Relaxed structures from a DFT study of Ru on Rh's site at the coherent twin boundary on (111) in Rh (Fm-3m)

They can include metastable forms and reference structures, such as a clean host or a free molecule. Learned potentials proposed many of the starting structures, and made any amorphous part.

A guest at one site (Rh191Ru), relaxed in r2SCAN:
192
Lattice="8.0634 -4.6554 0 0 9.3109 0 0 0 35.1183" pbc="T T T"
Rh 4.032 -2.328 -0.002
Rh 6.72 -2.328 -0.002
Rh -0.001 0 0
Rh 2.688 0 -0.001
Rh 5.376 0 0
Rh 1.344 2.328 -0.001
Rh 4.032 2.328 -0.001
Rh 6.719 2.328 -0.002
Rh 0 4.655 -0.002
Rh 2.688 4.656 0
Rh 5.375 4.655 -0.002
Rh 1.344 6.983 -0.002
Rh 5.376 -3.104 2.194
Rh 1.345 -0.775 2.195
Rh 4.031 -0.775 2.195
Rh 6.718 -0.775 2.191
Rh 0.001 1.552 2.195
Rh 2.688 1.552 2.196
Rh 5.375 1.552 2.195
Rh 1.344 3.879 2.195
Rh 4.032 3.879 2.195
Rh 6.721 3.88 2.191
Rh 0 6.207 2.194
Rh 2.688 6.205 2.191
Rh 6.72 -3.879 4.391
Rh 5.375 -1.551 4.391
Rh 8.061 -1.55 4.386
Rh 1.345 0.776 4.395
Rh 4.031 0.776 4.395
Rh 6.719 0.776 4.391
Rh 2.688 3.103 4.395
Rh 5.378 3.105 4.386
Rh 1.344 5.431 4.391
Rh 4.032 5.431 4.391
Rh 0 7.759 4.391
Rh 2.688 7.756 4.386
Rh 4.031 -2.326 6.578
Rh 6.721 -2.328 6.578
Rh 2.688 0.011 6.596
Rh 5.381 -0.003 6.576
Rh 1.353 2.322 6.596
Rh 4.022 2.322 6.596
Rh 6.718 2.327 6.578
Rh 0.001 4.654 6.578
Rh 2.688 4.661 6.576
Rh 5.374 4.654 6.578
Rh 8.059 4.653 6.576
Rh 1.344 6.985 6.578
Rh 5.376 -3.104 8.777
Rh 1.348 -0.767 8.777
Rh 4.027 -0.767 8.777
Rh 6.721 -0.777 8.777
Rh 0.01 1.551 8.777
Ru 2.688 1.552 8.777
Rh 5.366 1.551 8.777
Rh 1.349 3.872 8.777
Rh 4.026 3.872 8.777
Rh 6.718 3.879 8.777
Rh 0 6.207 8.777
Rh 2.688 6.209 8.777
Rh 4.031 -2.326 10.976
Rh 6.721 -2.328 10.976
Rh 2.688 0.011 10.959
Rh 5.381 -0.003 10.978
Rh 1.353 2.322 10.959
Rh 4.022 2.322 10.959
Rh 6.718 2.327 10.976
Rh 0.001 4.654 10.976
Rh 2.688 4.661 10.978
Rh 5.374 4.654 10.976
Rh 8.059 4.653 10.978
Rh 1.344 6.985 10.976
Rh 6.72 -3.879 13.163
Rh 5.375 -1.551 13.163
Rh 8.061 -1.55 13.169
Rh 1.345 0.776 13.16
Rh 4.031 0.776 13.16
Rh 6.719 0.776 13.163
Rh 2.688 3.103 13.16
Rh 5.378 3.105 13.169
Rh 1.344 5.431 13.163
Rh 4.032 5.431 13.163
Rh 0 7.759 13.163
Rh 2.688 7.756 13.169
Rh 5.376 -3.104 15.36
Rh 1.345 -0.775 15.36
Rh 4.031 -0.775 15.36
Rh 6.718 -0.775 15.363
Rh 0.001 1.552 15.36
Rh 2.688 1.552 15.358
Rh 5.375 1.552 15.36
Rh 1.344 3.879 15.36
Rh 4.032 3.879 15.36
Rh 6.721 3.88 15.363
Rh 0 6.207 15.36
Rh 2.688 6.205 15.363
Rh 4.032 -2.328 17.557
Rh 6.72 -2.328 17.557
Rh -0.001 0 17.555
Rh 2.688 0 17.556
Rh 5.376 0 17.555
Rh 1.344 2.328 17.556
Rh 4.032 2.328 17.556
Rh 6.719 2.328 17.557
Rh 0 4.655 17.557
Rh 2.688 4.656 17.555
Rh 5.375 4.655 17.557
Rh 1.344 6.983 17.557
Rh 6.72 -3.88 19.752
Rh 2.688 -1.552 19.752
Rh 5.376 -1.552 19.752
Rh 1.344 0.776 19.751
Rh 4.032 0.776 19.751
Rh 6.719 0.776 19.752
Rh 0 3.104 19.752
Rh 2.688 3.104 19.751
Rh 5.375 3.104 19.752
Rh 1.344 5.431 19.752
Rh 4.032 5.431 19.752
Rh 0 7.759 19.752
Rh 5.376 -3.104 21.948
Rh 1.344 -0.776 21.948
Rh 4.032 -0.776 21.948
Rh 6.72 -0.776 21.948
Rh 0 1.552 21.948
Rh 2.688 1.552 21.95
Rh 5.376 1.552 21.948
Rh 1.344 3.879 21.948
Rh 4.032 3.879 21.948
Rh 6.72 3.88 21.948
Rh 0 6.207 21.948
Rh 2.688 6.207 21.948
Rh 4.032 -2.328 24.136
Rh 6.72 -2.328 24.136
Rh 0 0 24.136
Rh 2.688 0 24.136
Rh 5.376 0 24.136
Rh 1.344 2.328 24.136
Rh 4.032 2.328 24.136
Rh 6.719 2.328 24.136
Rh 0 4.655 24.136
Rh 2.688 4.655 24.136
Rh 5.376 4.655 24.136
Rh 1.344 6.983 24.136
Rh 6.719 -3.88 26.336
Rh 2.688 -1.552 26.336
Rh 5.376 -1.552 26.336
Rh 1.344 0.776 26.336
Rh 4.032 0.776 26.336
Rh 6.72 0.776 26.336
Rh 0 3.104 26.336
Rh 2.688 3.103 26.336
Rh 5.376 3.104 26.336
Rh 1.344 5.432 26.336
Rh 4.032 5.432 26.336
Rh 0 7.759 26.336
Rh 4.032 -2.328 28.537
Rh 6.72 -2.328 28.537
Rh 0 0 28.537
Rh 2.688 0 28.537
Rh 5.376 0 28.537
Rh 1.344 2.328 28.537
Rh 4.032 2.328 28.537
Rh 6.719 2.328 28.537
Rh 0 4.655 28.537
Rh 2.688 4.655 28.537
Rh 5.376 4.655 28.537
Rh 1.344 6.983 28.537
Rh 5.376 -3.104 30.725
Rh 1.344 -0.776 30.725
Rh 4.032 -0.776 30.725
Rh 6.72 -0.776 30.725
Rh 0 1.552 30.725
Rh 2.688 1.552 30.723
Rh 5.376 1.552 30.725
Rh 1.344 3.879 30.725
Rh 4.032 3.879 30.725
Rh 6.72 3.88 30.725
Rh 0 6.207 30.725
Rh 2.688 6.207 30.725
Rh 6.72 -3.88 32.921
Rh 2.688 -1.552 32.921
Rh 5.376 -1.552 32.921
Rh 1.344 0.776 32.922
Rh 4.032 0.776 32.922
Rh 6.719 0.776 32.921
Rh 0 3.104 32.921
Rh 2.688 3.104 32.922
Rh 5.375 3.104 32.921
Rh 1.344 5.431 32.921
Rh 4.032 5.431 32.921
Rh 0 7.759 32.921

A guest at one site (Rh191Ru), relaxed in r2SCAN:
192
Lattice="8.0634 -4.6554 0 0 9.3109 0 0 0 35.1183" pbc="T T T"
Rh 6.72 -2.328 -0.001
Rh 0 0 0
Rh 2.687 0 -0.001
Rh 5.376 0 -0.001
Rh 1.344 2.327 -0.001
Rh 6.72 2.328 -0.001
Rh 2.688 4.655 -0.001
Rh 5.376 4.656 -0.001
Rh 1.343 6.984 -0.001
Rh 5.373 -3.102 2.189
Rh 1.343 -0.775 2.197
Rh 4.031 -0.776 2.194
Rh 6.72 -0.777 2.194
Rh 0 1.551 2.197
Rh 2.691 1.554 2.189
Rh 5.376 1.552 2.194
Rh 1.344 3.879 2.194
Rh 4.032 3.88 2.194
Rh 6.72 3.88 2.197
Rh 0 6.204 2.189
Rh 2.687 6.208 2.194
Rh 6.727 -3.884 4.403
Rh 2.692 -1.554 4.388
Rh 5.377 -1.553 4.392
Rh 1.336 0.771 4.403
Rh 4.03 0.775 4.392
Rh 6.72 0.777 4.392
Rh 0 3.108 4.388
Rh 2.686 3.103 4.392
Rh 5.371 3.101 4.388
Rh 1.344 5.433 4.392
Rh 4.033 5.431 4.392
Rh 0 7.768 4.403
Rh 4.032 -2.328 6.576
Rh 6.727 -2.341 6.577
Ru 0 0 6.586
Rh 2.673 0 6.577
Rh 5.376 0 6.578
Rh 1.337 2.315 6.577
Rh 4.032 2.328 6.576
Rh 6.727 2.341 6.577
Rh 0 4.656 6.576
Rh 2.688 4.655 6.578
Rh 5.391 4.656 6.577
Rh 1.336 6.996 6.577
Rh 5.372 -3.102 8.78
Rh 1.344 -0.776 8.766
Rh 4.032 -0.776 8.775
Rh 6.719 -0.776 8.775
Rh 0 1.552 8.766
Rh 2.691 1.554 8.78
Rh 5.376 1.552 8.775
Rh 1.344 3.879 8.775
Rh 4.032 3.88 8.775
Rh 6.72 3.88 8.766
Rh 0 6.203 8.78
Rh 2.687 6.207 8.775
Rh 4.03 -2.327 10.977
Rh 6.719 -2.329 10.976
Rh 0 0 10.976
Rh 2.687 0.001 10.976
Rh 5.376 0 10.977
Rh 1.345 2.326 10.976
Rh 4.033 2.329 10.977
Rh 6.721 2.328 10.976
Rh 0 4.654 10.977
Rh 2.688 4.655 10.977
Rh 5.377 4.657 10.976
Rh 1.342 6.983 10.976
Rh 6.72 -3.88 13.164
Rh 2.687 -1.551 13.163
Rh 5.375 -1.552 13.165
Rh 1.344 0.776 13.164
Rh 4.032 0.776 13.165
Rh 6.72 0.775 13.165
Rh 0 3.103 13.163
Rh 2.688 3.104 13.165
Rh 5.376 3.104 13.163
Rh 1.344 5.431 13.165
Rh 4.031 5.432 13.165
Rh 0 7.759 13.164
Rh 5.376 -3.104 15.361
Rh 1.344 -0.776 15.361
Rh 4.032 -0.776 15.36
Rh 6.72 -0.776 15.36
Rh 0 1.552 15.361
Rh 2.688 1.552 15.361
Rh 5.376 1.552 15.36
Rh 1.344 3.88 15.36
Rh 4.032 3.88 15.36
Rh 6.72 3.88 15.361
Rh 0 6.207 15.361
Rh 2.688 6.207 15.36
Rh 4.032 -2.328 17.556
Rh 6.72 -2.328 17.556
Rh 0 0 17.556
Rh 2.688 0 17.556
Rh 5.376 0 17.557
Rh 1.344 2.328 17.556
Rh 4.032 2.328 17.556
Rh 6.72 2.328 17.556
Rh 0 4.655 17.556
Rh 2.688 4.655 17.557
Rh 5.376 4.655 17.556
Rh 1.344 6.983 17.556
Rh 6.72 -3.88 19.752
Rh 2.688 -1.552 19.752
Rh 5.376 -1.552 19.752
Rh 1.344 0.776 19.752
Rh 4.032 0.776 19.752
Rh 6.72 0.776 19.752
Rh 0 3.104 19.752
Rh 2.688 3.104 19.752
Rh 5.376 3.104 19.752
Rh 1.344 5.431 19.752
Rh 4.032 5.431 19.752
Rh 0 7.759 19.752
Rh 5.376 -3.104 21.949
Rh 1.344 -0.776 21.949
Rh 4.032 -0.776 21.949
Rh 6.72 -0.776 21.949
Rh 0 1.552 21.949
Rh 2.688 1.552 21.949
Rh 5.376 1.552 21.949
Rh 1.344 3.88 21.949
Rh 4.032 3.879 21.949
Rh 6.72 3.88 21.949
Rh 0 6.207 21.949
Rh 2.688 6.207 21.949
Rh 4.032 -2.328 24.136
Rh 6.72 -2.328 24.136
Rh 0 0 24.136
Rh 2.688 0 24.136
Rh 5.376 0 24.136
Rh 1.344 2.328 24.136
Rh 4.032 2.328 24.136
Rh 6.72 2.328 24.136
Rh 0 4.656 24.136
Rh 2.688 4.655 24.136
Rh 5.376 4.655 24.136
Rh 1.344 6.983 24.136
Rh 6.72 -3.88 26.336
Rh 2.688 -1.552 26.337
Rh 5.376 -1.552 26.337
Rh 1.344 0.776 26.336
Rh 4.032 0.776 26.337
Rh 6.72 0.776 26.337
Rh 0 3.104 26.337
Rh 2.688 3.104 26.337
Rh 5.376 3.104 26.337
Rh 1.344 5.431 26.337
Rh 4.032 5.431 26.337
Rh 0 7.759 26.336
Rh 4.032 -2.328 28.537
Rh 6.72 -2.328 28.537
Rh 0 0 28.536
Rh 2.688 0 28.537
Rh 5.376 0 28.537
Rh 1.344 2.328 28.537
Rh 4.032 2.328 28.537
Rh 6.72 2.328 28.537
Rh 0 4.655 28.537
Rh 2.688 4.655 28.537
Rh 5.376 4.655 28.537
Rh 1.344 6.983 28.537
Rh 5.376 -3.104 30.724
Rh 1.344 -0.776 30.725
Rh 4.032 -0.776 30.725
Rh 6.72 -0.776 30.725
Rh 0 1.552 30.725
Rh 2.687 1.552 30.724
Rh 5.376 1.552 30.725
Rh 1.344 3.88 30.725
Rh 4.032 3.879 30.725
Rh 6.72 3.88 30.725
Rh 0 6.208 30.724
Rh 2.688 6.207 30.725
Rh 6.72 -3.88 32.922
Rh 2.689 -1.552 32.923
Rh 5.376 -1.552 32.92
Rh 1.344 0.776 32.922
Rh 4.032 0.776 32.92
Rh 6.72 0.776 32.92
Rh 0 3.104 32.923
Rh 2.688 3.104 32.92
Rh 5.375 3.103 32.923
Rh 1.344 5.431 32.92
Rh 4.032 5.431 32.92
Rh 0 7.759 32.922
Rh 4.031 -2.327 35.114
Rh 4.033 2.328 35.114
Rh 0 4.654 35.114

A guest at one site (Rh191Ru), relaxed in r2SCAN:
192
Lattice="8.0634 -4.6554 0 0 9.3109 0 0 0 35.1183" pbc="T T T"
Rh 4.031 -2.327 -0.001
Rh 0.001 0 0.001
Rh 2.687 0 0.001
Rh 5.375 0 -0.001
Rh 1.344 2.327 0.001
Rh 6.72 2.328 -0.001
Rh 0 4.655 -0.001
Rh 2.688 4.655 -0.001
Rh 5.376 4.656 -0.001
Rh 5.377 -3.104 2.195
Rh 1.344 -0.768 2.206
Rh 4.036 -0.778 2.192
Rh 6.721 -0.777 2.195
Rh 0.007 1.548 2.206
Rh 2.681 1.548 2.206
Rh 5.374 1.551 2.195
Rh 1.344 3.884 2.192
Rh 4.031 3.879 2.195
Rh 6.716 3.877 2.192
Rh 0 6.209 2.195
Rh 2.688 6.209 2.195
Rh 6.733 -3.879 4.39
Rh 5.376 -1.552 4.39
Rh 2.681 -1.54 4.39
Ru 1.344 0.776 4.391
Rh 4.018 0.776 4.39
Rh 6.72 0.776 4.389
Rh 0.007 3.092 4.39
Rh 2.681 3.092 4.39
Rh 5.376 3.104 4.39
Rh 1.344 5.431 4.39
Rh 4.032 5.431 4.389
Rh 0.007 7.771 4.39
Rh 4.03 -2.327 6.575
Rh 6.716 -2.326 6.579
Rh 0.008 0.004 6.565
Rh 2.68 0.004 6.565
Rh 5.374 0.001 6.575
Rh 1.344 2.319 6.565
Rh 4.035 2.33 6.579
Rh 6.721 2.329 6.575
Rh 0 4.654 6.575
Rh 2.688 4.654 6.575
Rh 5.377 4.656 6.575
Rh 1.344 6.979 6.579
Rh 5.376 -3.104 8.776
Rh 1.344 -0.775 8.773
Rh 4.035 -0.778 8.782
Rh 6.72 -0.776 8.776
Rh 0.001 1.551 8.773
Rh 2.687 1.551 8.773
Rh 5.375 1.552 8.776
Rh 1.344 3.883 8.782
Rh 4.031 3.879 8.776
Rh 6.716 3.878 8.782
Rh 0 6.208 8.776
Rh 2.688 6.208 8.776
Rh 4.032 -2.328 10.978
Rh 6.72 -2.328 10.977
Rh 0 0 10.974
Rh 2.688 0 10.974
Rh 5.376 0 10.978
Rh 1.344 2.328 10.974
Rh 4.032 2.328 10.977
Rh 6.72 2.327 10.978
Rh 0 4.656 10.978
Rh 2.688 4.656 10.978
Rh 5.375 4.656 10.978
Rh 1.344 6.983 10.977
Rh 6.72 -3.879 13.164
Rh 2.687 -1.551 13.164
Rh 5.375 -1.552 13.166
Rh 1.344 0.776 13.163
Rh 4.031 0.776 13.164
Rh 6.72 0.776 13.163
Rh 0 3.103 13.164
Rh 2.688 3.103 13.164
Rh 5.376 3.104 13.166
Rh 1.344 5.431 13.166
Rh 4.032 5.431 13.163
Rh 0 7.759 13.164
Rh 5.376 -3.104 15.361
Rh 1.344 -0.776 15.361
Rh 4.032 -0.776 15.361
Rh 6.72 -0.776 15.361
Rh 0 1.552 15.361
Rh 2.688 1.552 15.361
Rh 5.375 1.552 15.361
Rh 1.344 3.88 15.361
Rh 4.031 3.879 15.361
Rh 6.719 3.879 15.361
Rh 0 6.207 15.361
Rh 2.688 6.207 15.361
Rh 4.032 -2.328 17.557
Rh 6.72 -2.328 17.557
Rh 0 0 17.557
Rh 2.688 0 17.557
Rh 5.376 0 17.557
Rh 1.344 2.328 17.557
Rh 4.032 2.328 17.557
Rh 6.719 2.328 17.557
Rh 0 4.656 17.557
Rh 2.688 4.656 17.557
Rh 5.376 4.655 17.557
Rh 1.344 6.983 17.557
Rh 6.72 -3.88 19.752
Rh 2.688 -1.552 19.752
Rh 5.376 -1.552 19.752
Rh 1.344 0.776 19.752
Rh 4.032 0.776 19.752
Rh 6.72 0.776 19.752
Rh 0 3.104 19.752
Rh 2.688 3.104 19.752
Rh 5.376 3.104 19.752
Rh 1.344 5.431 19.752
Rh 4.032 5.431 19.752
Rh 0 7.759 19.752
Rh 5.376 -3.104 21.949
Rh 1.344 -0.776 21.949
Rh 4.032 -0.776 21.949
Rh 6.72 -0.776 21.949
Rh 0 1.552 21.949
Rh 2.688 1.552 21.949
Rh 5.376 1.552 21.949
Rh 1.344 3.879 21.949
Rh 4.032 3.88 21.949
Rh 6.72 3.88 21.949
Rh 0 6.207 21.949
Rh 2.688 6.207 21.949
Rh 4.032 -2.328 24.136
Rh 6.719 -2.328 24.136
Rh 0 0 24.136
Rh 2.688 0 24.136
Rh 5.376 0 24.136
Rh 1.344 2.328 24.136
Rh 4.032 2.328 24.136
Rh 6.72 2.328 24.136
Rh 0 4.655 24.136
Rh 2.688 4.655 24.136
Rh 5.376 4.655 24.136
Rh 1.344 6.983 24.136
Rh 6.72 -3.879 26.337
Rh 2.688 -1.552 26.337
Rh 5.376 -1.552 26.337
Rh 1.344 0.776 26.336
Rh 4.032 0.776 26.337
Rh 6.72 0.776 26.337
Rh 0 3.103 26.337
Rh 2.688 3.103 26.337
Rh 5.376 3.104 26.337
Rh 1.344 5.431 26.337
Rh 4.032 5.431 26.337
Rh 0 7.759 26.337
Rh 4.032 -2.328 28.537
Rh 6.72 -2.328 28.537
Rh 0 0 28.538
Rh 2.688 0 28.538
Rh 5.376 0 28.537
Rh 1.344 2.328 28.538
Rh 4.031 2.328 28.537
Rh 6.719 2.328 28.537
Rh 0 4.655 28.537
Rh 2.688 4.655 28.537
Rh 5.376 4.655 28.537
Rh 1.344 6.984 28.537
Rh 5.376 -3.104 30.724
Rh 1.344 -0.776 30.725
Rh 4.032 -0.776 30.726
Rh 6.72 -0.776 30.724
Rh 0 1.552 30.725
Rh 2.688 1.552 30.725
Rh 5.376 1.552 30.724
Rh 1.344 3.88 30.726
Rh 4.032 3.88 30.724
Rh 6.719 3.879 30.726
Rh 0 6.207 30.724
Rh 2.688 6.207 30.724
Rh 6.72 -3.879 32.921
Rh 2.687 -1.551 32.921
Rh 5.374 -1.551 32.919
Rh 1.344 0.776 32.923
Rh 4.031 0.776 32.921
Rh 6.72 0.776 32.922
Rh 0 3.103 32.921
Rh 2.688 3.103 32.921
Rh 5.377 3.104 32.919
Rh 1.344 5.43 32.919
Rh 4.032 5.431 32.922
Rh 0.001 7.759 32.921
Rh 6.717 -2.326 35.111
Rh 4.035 2.329 35.111
Rh 1.344 6.98 35.111

A guest at one site (Rh191Ru), relaxed in r2SCAN:
192
Lattice="8.0634 -4.6554 0 0 9.3109 0 0 0 35.1183" pbc="T T T"
Rh 4.032 -2.326 0
Rh 6.721 -2.328 0
Rh 2.688 0.008 0.01
Rh 1.351 2.324 0.01
Rh 4.025 2.324 0.01
Rh 6.718 2.327 0
Rh 0.001 4.655 0
Rh 5.375 4.655 0
Rh 1.344 6.984 0
Rh 5.376 -3.104 2.193
Rh 1.351 -0.764 2.193
Rh 4.025 -0.764 2.193
Rh 6.719 -0.776 2.193
Rh 0.014 1.552 2.193
Ru 2.688 1.552 2.192
Rh 5.362 1.552 2.193
Rh 1.351 3.867 2.193
Rh 4.025 3.867 2.193
Rh 6.72 3.88 2.193
Rh 0 6.207 2.193
Rh 2.688 6.207 2.193
Rh 6.721 -3.879 4.388
Rh 5.374 -1.551 4.388
Rh 8.059 -1.55 4.391
Rh 1.351 0.78 4.377
Rh 4.024 0.78 4.377
Rh 6.718 0.777 4.388
Rh 2.688 3.095 4.377
Rh 5.38 3.106 4.391
Rh 1.344 5.43 4.388
Rh 4.032 5.43 4.388
Rh 0.001 7.76 4.388
Rh 2.688 7.754 4.391
Rh 4.031 -2.327 6.576
Rh 6.72 -2.328 6.576
Rh 2.688 0.001 6.574
Rh 5.378 -0.001 6.581
Rh 1.345 2.327 6.574
Rh 4.031 2.327 6.574
Rh 6.719 2.328 6.576
Rh 0 4.655 6.576
Rh 2.688 4.658 6.581
Rh 5.375 4.655 6.576
Rh 8.061 4.654 6.581
Rh 1.344 6.984 6.576
Rh 5.376 -3.104 8.775
Rh 1.344 -0.776 8.777
Rh 4.032 -0.776 8.777
Rh 6.719 -0.776 8.779
Rh 0 1.552 8.777
Rh 2.688 1.552 8.776
Rh 5.376 1.552 8.777
Rh 1.344 3.879 8.777
Rh 4.032 3.879 8.777
Rh 6.72 3.88 8.779
Rh 0 6.207 8.775
Rh 2.688 6.207 8.779
Rh 4.031 -2.328 10.977
Rh 6.72 -2.328 10.977
Rh 0 0 10.978
Rh 2.688 0 10.977
Rh 5.376 0 10.978
Rh 1.344 2.328 10.977
Rh 4.031 2.328 10.977
Rh 6.719 2.328 10.977
Rh 0 4.655 10.977
Rh 2.688 4.655 10.978
Rh 5.376 4.655 10.977
Rh 1.344 6.983 10.977
Rh 6.72 -3.88 13.165
Rh 2.688 -1.552 13.165
Rh 5.376 -1.552 13.165
Rh 1.344 0.776 13.165
Rh 4.032 0.776 13.165
Rh 6.72 0.776 13.165
Rh 0 3.104 13.165
Rh 2.688 3.104 13.165
Rh 5.376 3.104 13.165
Rh 1.344 5.431 13.165
Rh 4.032 5.431 13.165
Rh 0 7.759 13.165
Rh 5.376 -3.104 15.361
Rh 1.344 -0.776 15.361
Rh 4.032 -0.776 15.361
Rh 6.72 -0.776 15.362
Rh 0 1.552 15.361
Rh 2.688 1.552 15.361
Rh 5.376 1.552 15.361
Rh 1.344 3.88 15.361
Rh 4.032 3.88 15.361
Rh 6.719 3.879 15.362
Rh 0 6.207 15.361
Rh 2.688 6.207 15.362
Rh 4.032 -2.328 17.557
Rh 6.72 -2.328 17.557
Rh 0 0 17.557
Rh 2.688 0 17.557
Rh 5.376 0 17.557
Rh 1.344 2.328 17.557
Rh 4.032 2.328 17.557
Rh 6.719 2.328 17.557
Rh 0 4.655 17.557
Rh 2.688 4.655 17.557
Rh 5.376 4.655 17.557
Rh 1.344 6.983 17.557
Rh 6.72 -3.879 19.752
Rh 2.688 -1.552 19.752
Rh 5.376 -1.552 19.752
Rh 1.344 0.776 19.752
Rh 4.032 0.776 19.752
Rh 6.72 0.776 19.752
Rh 0 3.104 19.752
Rh 2.688 3.104 19.752
Rh 5.376 3.104 19.752
Rh 1.344 5.431 19.752
Rh 4.032 5.431 19.752
Rh 0 7.759 19.752
Rh 5.376 -3.104 21.949
Rh 1.344 -0.776 21.949
Rh 4.032 -0.776 21.949
Rh 6.719 -0.776 21.949
Rh 0 1.552 21.949
Rh 2.688 1.552 21.949
Rh 5.376 1.552 21.949
Rh 1.344 3.88 21.949
Rh 4.032 3.88 21.949
Rh 6.72 3.88 21.949
Rh 0 6.207 21.949
Rh 2.688 6.207 21.949
Rh 4.032 -2.328 24.137
Rh 6.72 -2.328 24.137
Rh 0 0 24.137
Rh 2.688 0 24.136
Rh 5.376 0 24.137
Rh 1.344 2.328 24.136
Rh 4.032 2.328 24.136
Rh 6.719 2.328 24.137
Rh 0 4.655 24.137
Rh 2.688 4.656 24.137
Rh 5.376 4.655 24.137
Rh 1.344 6.983 24.137
Rh 6.72 -3.88 26.337
Rh 2.688 -1.551 26.336
Rh 5.376 -1.552 26.337
Rh 1.344 0.776 26.337
Rh 4.031 0.776 26.337
Rh 6.719 0.776 26.337
Rh 0 3.103 26.336
Rh 2.688 3.103 26.337
Rh 5.375 3.103 26.336
Rh 1.344 5.431 26.337
Rh 4.032 5.431 26.337
Rh 0 7.759 26.337
Rh 4.032 -2.328 28.536
Rh 6.72 -2.328 28.536
Rh -0.001 0 28.538
Rh 2.688 0 28.538
Rh 5.376 0 28.538
Rh 1.344 2.328 28.538
Rh 4.032 2.328 28.538
Rh 6.719 2.328 28.536
Rh 0 4.655 28.536
Rh 2.688 4.656 28.538
Rh 5.375 4.655 28.536
Rh 1.344 6.983 28.536
Rh 5.376 -3.104 30.725
Rh 1.344 -0.776 30.725
Rh 4.031 -0.776 30.725
Rh 6.719 -0.775 30.722
Rh 0 1.552 30.725
Rh 2.688 1.552 30.726
Rh 5.375 1.552 30.725
Rh 1.344 3.879 30.725
Rh 4.032 3.879 30.725
Rh 6.721 3.88 30.722
Rh 0 6.207 30.725
Rh 2.688 6.206 30.722
Rh 6.72 -3.88 32.922
Rh 5.375 -1.551 32.922
Rh 8.061 -1.55 32.916
Rh 1.345 0.776 32.924
Rh 4.031 0.776 32.924
Rh 6.719 0.776 32.922
Rh 2.688 3.103 32.924
Rh 5.379 3.105 32.916
Rh 1.344 5.431 32.922
Rh 4.031 5.431 32.922
Rh 0 7.76 32.922
Rh 2.688 7.756 32.916
Rh 5.379 -0.002 35.114
Rh 2.688 4.66 35.114
Rh 8.06 4.653 35.114
